Relaxed structures from a DFT study of one Ti atom on free-standing monolayer h-BN with a four-atom hole (one N and its three neighbours)

They can include metastable forms and reference structures, such as a clean host or a free molecule. Learned potentials proposed many of the starting structures, and made any amorphous part.

A slab (B33N35Ti), relaxed in r2SCAN+rVV10:
69
Lattice="14.9964 0 0 -7.4982 12.9873 0 0 0 14" pbc="T T F"
N -6.15 10.807 6.586
N 13.723 2.141 6.715
B 8.73 9.399 6.746
B 0 2.874 6.826
B 12.465 2.876 6.823
N -0.023 4.325 6.832
N 12.474 4.318 6.796
B -1.267 5.047 6.811
B 11.222 5.052 6.84
N 11.23 6.493 6.827
B 9.977 7.222 6.818
N 7.48 8.698 6.843
N 9.99 8.662 6.789
N 9.969 4.337 6.903
B 1.23 5.039 6.925
B 8.715 5.067 6.918
N -1.265 6.489 6.854
N 1.236 6.489 6.948
N 8.721 6.51 6.853
B -2.514 7.215 6.857
B -0.011 7.212 6.93
B 7.472 7.249 6.884
N -2.507 8.657 6.913
B -3.759 9.38 6.891
B 6.265 9.494 6.937
Ti 14.322 0.385 6.995
N 1.15 2.067 6.978
N 11.224 2.173 6.994
B 9.965 2.9 6.997
N 2.456 4.29 7
N 4.966 4.33 7.046
N 7.468 4.341 7
B 3.709 5.038 7.016
B 6.214 5.065 7
N 3.732 6.498 6.998
N 6.227 6.514 6.953
B 2.485 7.218 6.998
B 4.985 7.248 6.98
N -0.008 8.657 7.001
N 2.492 8.664 7.048
N 5.006 8.707 6.993
B -1.258 9.379 7.002
N -3.749 10.817 7.003
N 6.278 10.95 7.009
B -5.023 11.553 7.001
N 6.216 2.172 7.148
N 8.722 2.177 7.094
B 2.404 2.806 7.055
B 4.951 2.884 7.115
B 7.463 2.899 7.082
B 1.242 9.382 7.069
B 3.745 9.394 7.068
N -1.257 10.822 7.091
N 1.241 10.83 7.144
B -2.509 11.544 7.114
B -0.012 11.549 7.145
N 7.485 0.007 7.173
N 9.991 0.018 7.195
B 6.228 0.728 7.184
B 8.73 0.734 7.156
B 11.235 0.746 7.164
N 3.7 2.152 7.153
N 3.737 10.837 7.159
B 5.004 11.542 7.162
B 2.49 11.553 7.182
N -2.511 12.984 7.214
N 12.501 0.024 7.271
B 3.718 0.719 7.253
N -4.941 12.903 7.414

A slab (B33N35Ti), relaxed in r2SCAN+rVV10:
69
Lattice="14.9964 0 0 -7.4982 12.9873 0 0 0 14" pbc="T T F"
N -1.229 2.278 6.648
N 6.27 10.843 6.764
B 3.638 0.708 6.938
B 12.505 2.888 6.871
N -2.5 4.347 6.93
B 5.003 7.221 6.931
N 2.505 8.674 6.929
N 5.012 8.671 6.871
B 3.754 9.394 6.885
B 6.264 9.386 6.868
N 3.757 10.832 6.891
B 5.002 11.577 6.894
N -5.128 12.975 6.913
N 4.948 0.01 6.958
N 7.497 0.011 6.983
N 10.045 0.01 7.014
B 6.222 0.721 6.967
B 8.772 0.721 7.002
B 11.355 0.708 7.042
N 3.719 2.158 6.987
N 6.237 2.163 6.964
N 8.757 2.163 7.007
N 11.275 2.158 6.998
B -0.001 2.883 7.002
B 4.977 2.875 6.976
B 7.497 2.877 6.987
B 10.016 2.875 7.004
N 4.992 4.326 6.991
N 7.497 4.324 6.99
N 10.002 4.326 6.996
N -0.001 4.356 7.003
B 6.244 5.043 6.98
B 8.749 5.043 7.006
B -1.253 5.068 6.97
B 1.25 5.068 7.033
B 3.748 5.058 7.009
B 11.246 5.058 6.986
N -3.755 6.506 7.033
N -1.253 6.514 7.002
N 1.25 6.514 6.998
N 3.752 6.506 6.963
N 6.248 6.493 6.961
N 8.746 6.493 7.031
B -2.504 7.23 7.032
B -0.001 7.235 6.998
B 2.502 7.23 6.964
B 7.497 7.209 6.997
N -0.001 8.678 6.993
N 7.497 8.662 6.998
B -1.255 9.399 7.021
B 1.252 9.399 6.962
N -1.257 10.84 7.004
N 1.254 10.84 6.969
B -2.515 11.561 7.012
B -0.002 11.558 6.985
B 2.512 11.56 6.963
Ti 7.496 12.245 6.995
B 2.49 2.888 7.124
N 2.498 4.347 7.07
B 9.991 7.221 7.063
N -2.508 8.674 7.06
N 9.981 8.672 7.122
B -3.757 9.395 7.103
B 8.73 9.386 7.127
N -3.76 10.833 7.091
B -5.005 11.577 7.091
N 5.125 12.975 7.072
N 8.724 10.844 7.227
N 1.228 2.278 7.352

A slab (B33N35Ti), relaxed in r2SCAN+rVV10:
69
Lattice="14.9964 0 0 -7.4982 12.9873 0 0 0 14" pbc="T T F"
N 1.221 2.274 6.652
N 8.716 10.84 6.767
B 2.483 2.884 6.88
N 2.491 4.343 6.939
B 9.984 7.217 6.93
N -2.515 8.67 6.931
N 9.974 8.667 6.87
B -3.764 9.39 6.886
B 8.722 9.382 6.87
N -3.767 10.828 6.896
B -5.012 11.573 6.9
N 5.118 12.97 6.925
N 4.941 0.005 7.029
N 7.49 0.006 7.003
N 10.038 0.005 6.975
B 6.215 0.716 7.02
B 8.765 0.716 6.985
B 11.348 0.703 6.95
N 3.712 2.154 7.012
N 6.23 2.159 7.026
N 8.75 2.159 6.979
N 11.267 2.154 6.992
B -0.008 2.879 7
B 4.97 2.871 7.02
B 7.49 2.873 7.003
B 10.009 2.871 6.984
N 4.985 4.322 7.011
N 7.49 4.32 7.003
N 9.994 4.322 6.995
N -0.008 4.352 7.001
B 6.237 5.038 7.02
B 8.742 5.038 6.987
B -1.26 5.064 7.029
B 1.243 5.064 6.974
B 3.741 5.053 6.999
B 11.239 5.053 7.006
N -1.26 6.51 6.996
N 1.243 6.51 7.009
N 3.745 6.502 7.046
N 6.241 6.489 7.044
N 8.738 6.489 6.964
N 11.234 6.502 6.96
B -2.511 7.226 6.961
B -0.008 7.231 7.002
B 2.494 7.226 7.044
B 7.49 7.205 7.004
N -0.009 8.674 7.003
N 7.49 8.658 7.005
B -1.262 9.395 6.97
B 1.245 9.395 7.036
N -1.264 10.836 6.983
N 1.247 10.836 7.023
B -2.522 11.556 6.974
B -0.009 11.554 7.003
B 2.505 11.556 7.031
Ti 7.49 12.24 7.005
B 3.632 0.703 7.055
B 12.497 2.884 7.123
N -2.508 4.343 7.065
B 4.996 7.217 7.077
N 2.498 8.67 7.076
N 5.005 8.667 7.138
B 3.747 9.39 7.121
B 6.257 9.382 7.139
N 3.75 10.828 7.11
B 4.995 11.573 7.107
N -5.135 12.97 7.082
N 6.263 10.84 7.243
N -1.238 2.274 7.348

A slab (B33N35), relaxed in r2SCAN+rVV10:
68
Lattice="14.9964 0 0 -7.4982 12.9873 0 0 0 14" pbc="T T F"
N 4.912 0.025 0.012
N 7.482 0.005 0.008
N 10.051 0.025 0.014
N 2.269 0.296 0.028
N 12.694 0.296 0.029
B 6.207 0.722 0.009
B 8.756 0.722 0.012
B 3.662 0.778 0.018
B 11.301 0.778 0.025
N 1.379 1.838 0.034
N 13.584 1.838 0.041
N 3.767 2.189 0.017
N 6.235 2.166 0.012
N 8.728 2.166 0.02
N 11.196 2.189 0.035
B -0.017 2.413 0.039
B 2.492 2.803 0.029
B 12.47 2.803 0.045
B 5.001 2.901 0.018
B 7.481 2.887 0.022
B 9.962 2.901 0.035
N -0.017 4.074 0.044
N 2.466 4.262 0.034
N 4.981 4.338 0.027
N 7.481 4.333 0.036
B 1.199 4.933 0.04
B 3.717 5.035 0.033
B 6.229 5.056 0.036
B 8.734 5.056 0.049
N 1.224 6.437 0.04
N 3.734 6.497 0.036
N 6.227 6.497 0.044
B -0.017 7.191 0.042
B 2.484 7.219 0.035
B 4.992 7.242 0.039
N -2.564 8.701 0.047
N -0.017 8.662 0.035
N 2.531 8.701 0.031
N 5.035 8.712 0.037
B -1.291 9.398 0.035
B 1.257 9.398 0.028
B 6.312 9.419 0.042
B -3.854 9.474 0.047
B 3.821 9.474 0.031
N -1.324 10.849 0.023
N 1.29 10.849 0.019
N 6.591 10.866 0.036
N 8.372 10.866 0.042
N -3.99 10.956 0.035
N 3.957 10.957 0.026
B -0.017 11.55 0.015
B -2.638 11.58 0.023
B 2.605 11.58 0.019
B -5.429 11.787 0.035
B 5.395 11.787 0.031
N 9.982 4.338 0.05
N 12.497 4.262 0.056
B -1.233 4.933 0.052
B 11.246 5.035 0.058
N -1.257 6.437 0.052
N 8.736 6.496 0.059
N 11.229 6.497 0.062
B -2.517 7.219 0.055
B 7.481 7.197 0.053
B 9.971 7.242 0.061
N 7.481 8.622 0.054
N 9.928 8.712 0.058
B 8.651 9.419 0.052
